Relaxed structures from a DFT study of interstitial F in amorphous InGaZnO4 of low density (5.53 g/cm³)

They can include metastable forms and reference structures, such as a clean host or a free molecule. Learned potentials proposed many of the starting structures, and made any amorphous part.

A periodic cell (FGa24In24O96Zn24, charge -1), relaxed in r2SCAN:
169
Lattice="13.0894 0 0 0 13.0894 0 0 0 13.0894" pbc="T T T"
In 1.113 0.239 0.072
O 7.668 2.26 0.112
Ga 9.448 2.487 0.137
Zn 3.607 4.158 0.134
Ga 4.028 0.832 0.183
O 9.773 6.926 0.225
O 8.027 9.535 0.2
O 9.683 4.331 0.305
In 9.743 10.794 0.338
O 11.619 12.021 0.329
In 12.999 10.298 0.516
O 1.804 3.603 0.709
O 4.654 2.478 0.774
Zn 11.473 7.603 0.794
O 4.276 10.503 0.842
O 13.008 6.213 0.946
O 5.379 8.031 1.051
Zn 5.796 11.711 1.074
O 1.484 8.926 1.324
Ga 6.436 2.125 1.353
Zn 2.574 10.995 1.441
O 2.933 0.056 1.464
O 11.235 9.491 1.484
O 0.13 1.148 1.622
O 10.379 1.839 1.579
Zn 7.297 8.621 1.661
O 4.216 5.264 1.86
In 9.294 5.697 1.956
O 9.288 12.063 1.979
O 6.157 0.394 2.073
Ga 1.058 2.653 2.107
Ga 5.59 6.486 2.052
O 7.426 6.649 2.131
O 0.8 11.47 2.062
In 11.242 0.012 2.201
O 6.544 10.485 2.417
Zn 4.723 9.358 2.452
O 12.734 3.709 2.691
Zn 4.17 3.438 2.812
Ga 11.061 2.888 2.938
O 6.173 3.219 2.851
O 10.907 6.936 2.863
In 12.846 5.775 2.964
Ga 8.077 11.306 3.086
Zn 1.651 8.642 3.225
O 2.461 2.379 3.321
Zn 2.712 0.412 3.396
O 9.926 4.243 3.377
O 3.119 9.919 3.362
In 11.094 9.662 3.536
Zn 3.285 6.043 3.566
O 4.815 7.373 3.632
O 8.959 9.768 3.564
O 1.539 6.748 3.653
O 11.646 11.674 3.748
Ga 5.908 0.19 3.841
Ga 0.367 11.399 3.811
O 11.369 1.368 3.967
O 0.294 9.602 4.428
O 4.284 12.727 4.382
O 3.768 4.41 4.549
O 7.399 12.341 4.506
Ga 6.679 3.229 4.595
O 1.65 12.325 4.698
Ga 10.811 6.813 4.779
O 8.332 2.539 5.03
O 12.338 5.897 4.975
O 7.403 7.742 4.968
Ga 5.629 8.107 5.142
In 3.491 10.873 5.143
O 5.927 1.582 5.164
Ga 8.723 8.948 5.205
Zn 2.317 3.174 5.286
O 10.573 8.576 5.276
O 9.319 6.034 5.406
O 5.36 9.903 5.392
O 6.35 4.718 5.544
In 9.597 4.053 5.628
Zn 1.096 6.29 5.696
Ga 11.384 1.301 5.802
In 8.003 0.742 5.995
Ga 4.546 5.259 6.061
O 11.265 3.113 6.174
O 1.144 4.338 6.197
O 2.657 1.575 6.283
Ga 0.75 9.547 6.319
Zn 6.697 10.961 6.253
O 2.965 6.415 6.366
O 9.938 0.345 6.481
In 4.505 0.798 6.548
In 7.521 6.207 6.547
O 5.45 6.927 6.598
O 2.584 9.575 6.57
O 8.273 10.008 6.583
O 0.33 7.847 6.795
In 1.393 12.983 6.75
O 12.792 1.012 6.906
O 0.014 11.087 7.044
O 3.436 12.108 6.97
O 6.448 12.731 7.062
In 12.618 3.976 7.497
O 4.138 4.184 7.488
O 8.604 4.474 7.583
Zn 3.81 7.655 7.625
Zn 2.421 5.031 7.907
O 11.462 5.817 7.873
O 8.394 7.29 8.066
Ga 12.219 7.465 8.073
Zn 8.918 9.155 8.227
Zn 9.653 0.222 8.419
O 4.863 9.159 8.428
In 3.437 10.641 8.416
O 8.062 1.403 8.518
O 11.027 8.864 8.501
In 11.542 11.019 8.466
O 4.98 1.365 8.662
O 9.418 11.23 8.681
Ga 6.554 0.363 8.814
Zn 5.006 3.428 8.947
O 0.939 4.497 8.913
In 9.65 5.877 8.883
O 1.45 0.162 8.953
Zn 12.79 1.132 8.992
O 11.791 2.756 9.089
Zn 8.141 3.32 9.12
O 2.908 6.753 9.221
O 11.278 13.021 9.326
O 1.788 10.04 9.435
O 13.072 7.423 9.768
In 3.12 1.003 9.918
O 6.513 4.058 9.884
Zn 1.783 8.224 9.853
Ga 5.866 8.751 9.912
F 3.352 3.048 10.015
O 7.691 9.122 10.026
O 3.771 12.073 10.017
O 6.688 12.146 10.053
O 9.557 4.257 10.365
Zn 0.365 5.518 10.351
O 5.418 7.045 10.414
O 12.266 10.716 10.414
In 8.487 11.043 10.524
In 1.047 11.648 10.524
Ga 11.173 3.283 10.697
O 10.14 6.916 10.691
In 11.569 8.679 10.691
Ga 6.224 5.467 11.031
Ga 3.533 6.427 10.966
Ga 5.194 11.719 11.116
O 0.09 0.385 11.312
O 5.351 9.912 11.276
O 9.949 9.667 11.537
In 11.159 12.994 11.495
O 12.159 4.58 11.553
O 2.977 8.083 11.74
O 10.492 1.942 11.77
O 4.551 5.12 11.849
O 1.772 5.762 11.788
O 7.751 6.102 11.79
In 8.54 8.096 11.835
Ga 9.591 5.495 11.942
O 9.24 12.295 11.936
O 2.768 1.033 11.966
O 12.671 8.503 12.455
O 1.467 11.312 12.553
O 5.352 12.793 12.592
Zn 4.378 9.013 12.705
Zn 0.418 4.579 12.915
In 1.357 7.456 12.995

A periodic cell (FGa24In24O96Zn24, charge -1), relaxed in HSE06:
169
Lattice="13.0894 0 0 0 13.0894 0 0 0 13.0894" pbc="T T T"
In 1.116 0.229 0.07
O 7.671 2.241 0.142
Ga 9.443 2.486 0.135
Zn 3.632 4.153 0.144
Ga 4.021 0.826 0.169
O 9.77 6.911 0.206
O 8.062 9.512 0.196
O 9.654 4.329 0.284
In 9.743 10.794 0.331
O 11.604 12.015 0.332
In 12.981 10.301 0.535
O 1.815 3.604 0.708
O 4.659 2.462 0.757
Zn 11.456 7.599 0.815
O 4.269 10.503 0.853
O 13.027 6.227 0.953
O 5.378 8.031 1.07
Zn 5.778 11.718 1.079
O 1.466 8.938 1.325
Ga 6.422 2.109 1.361
Zn 2.556 10.981 1.425
O 2.93 0.054 1.452
O 11.231 9.493 1.514
O 0.141 1.149 1.606
O 10.4 1.843 1.56
Zn 7.285 8.614 1.635
O 4.233 5.259 1.875
In 9.283 5.671 1.933
O 9.294 12.057 1.971
O 6.148 0.385 2.085
Ga 1.06 2.655 2.096
Ga 5.596 6.487 2.066
O 7.429 6.63 2.117
O 0.792 11.473 2.064
In 11.237 0.021 2.191
O 6.555 10.481 2.404
Zn 4.721 9.37 2.459
O 12.734 3.712 2.675
Zn 4.163 3.444 2.836
O 10.892 6.866 2.821
Ga 11.063 2.892 2.927
O 6.154 3.18 2.871
In 12.862 5.769 2.956
Ga 8.069 11.322 3.074
Zn 1.635 8.652 3.228
O 2.452 2.381 3.319
Zn 2.713 0.412 3.389
O 9.896 4.215 3.363
O 3.117 9.914 3.377
Zn 3.296 6.052 3.58
O 1.547 6.751 3.648
O 4.832 7.367 3.645
In 11.078 9.724 3.551
O 8.962 9.816 3.598
O 11.656 11.709 3.745
Ga 0.372 11.414 3.812
Ga 5.898 0.192 3.851
O 11.362 1.381 3.961
O 0.278 9.625 4.429
O 4.279 12.719 4.377
O 7.399 12.355 4.495
Ga 6.665 3.217 4.611
O 3.761 4.415 4.567
Ga 10.796 6.795 4.727
O 1.646 12.334 4.706
O 12.34 5.922 4.944
O 7.413 7.737 4.972
O 8.311 2.536 5.057
In 3.493 10.874 5.144
O 5.914 1.572 5.178
Ga 5.641 8.102 5.152
O 10.567 8.557 5.221
Ga 8.725 8.948 5.202
Zn 2.31 3.173 5.303
O 9.33 6.01 5.403
O 5.357 9.895 5.401
O 6.348 4.712 5.55
In 9.595 4.034 5.624
Zn 1.096 6.303 5.694
Ga 11.389 1.31 5.795
In 8.007 0.727 5.983
Ga 4.549 5.257 6.074
O 11.267 3.118 6.182
O 1.127 4.347 6.196
O 2.667 1.57 6.292
Ga 0.733 9.563 6.315
Zn 6.697 10.946 6.274
O 2.975 6.42 6.384
O 9.937 0.368 6.476
In 7.534 6.193 6.534
In 4.507 0.794 6.56
O 5.466 6.92 6.599
O 2.558 9.624 6.568
O 8.269 9.982 6.593
O 0.323 7.864 6.795
In 1.403 12.986 6.751
O 12.796 0.994 6.89
O 3.444 12.114 6.968
O 13.08 11.086 7.055
O 6.471 12.729 7.061
In 12.613 3.993 7.503
O 4.144 4.199 7.507
O 8.614 4.473 7.577
Zn 3.857 7.616 7.674
Zn 2.419 5.037 7.902
O 11.468 5.824 7.885
O 8.388 7.262 8.062
Ga 12.219 7.473 8.073
Zn 8.918 9.126 8.23
Zn 9.662 0.226 8.412
O 4.863 9.172 8.441
In 3.437 10.647 8.408
O 8.068 1.405 8.535
O 11.017 8.857 8.498
In 11.53 11.01 8.466
O 4.992 1.357 8.651
O 9.426 11.235 8.669
Ga 6.567 0.363 8.812
O 0.933 4.52 8.902
In 9.655 5.873 8.871
O 1.45 0.143 8.959
Zn 12.776 1.117 8.969
Zn 4.997 3.409 8.959
O 11.812 2.761 9.092
Zn 8.134 3.327 9.116
O 2.911 6.769 9.246
O 11.275 13.011 9.344
O 1.83 10.062 9.475
O 13.07 7.44 9.768
In 3.119 0.968 9.915
O 6.505 4.072 9.879
Zn 1.778 8.239 9.861
Ga 5.871 8.765 9.922
F 3.345 3.003 10.018
O 7.697 9.128 10.025
O 3.839 12.085 9.976
O 6.725 12.157 10.058
O 9.569 4.266 10.355
Zn 0.368 5.525 10.351
O 5.412 7.064 10.42
O 12.273 10.677 10.379
In 8.512 11.04 10.506
In 1.01 11.637 10.531
Ga 11.181 3.289 10.693
O 10.136 6.917 10.676
In 11.566 8.671 10.692
Ga 6.215 5.482 11.017
Ga 3.524 6.444 10.989
Ga 5.228 11.728 11.104
O 0.077 0.357 11.327
O 5.371 9.924 11.286
O 9.954 9.667 11.527
In 11.148 13.019 11.507
O 12.18 4.564 11.55
O 10.484 1.952 11.762
O 4.547 5.132 11.844
O 1.76 5.796 11.793
O 7.744 6.119 11.768
O 2.976 8.088 11.771
In 8.56 8.096 11.822
Ga 9.57 5.497 11.926
O 9.254 12.278 11.925
O 2.76 1 11.954
O 12.648 8.517 12.467
O 1.435 11.306 12.555
O 5.346 12.79 12.586
Zn 4.391 9.024 12.708
Zn 0.436 4.599 12.918
In 1.335 7.483 12.992
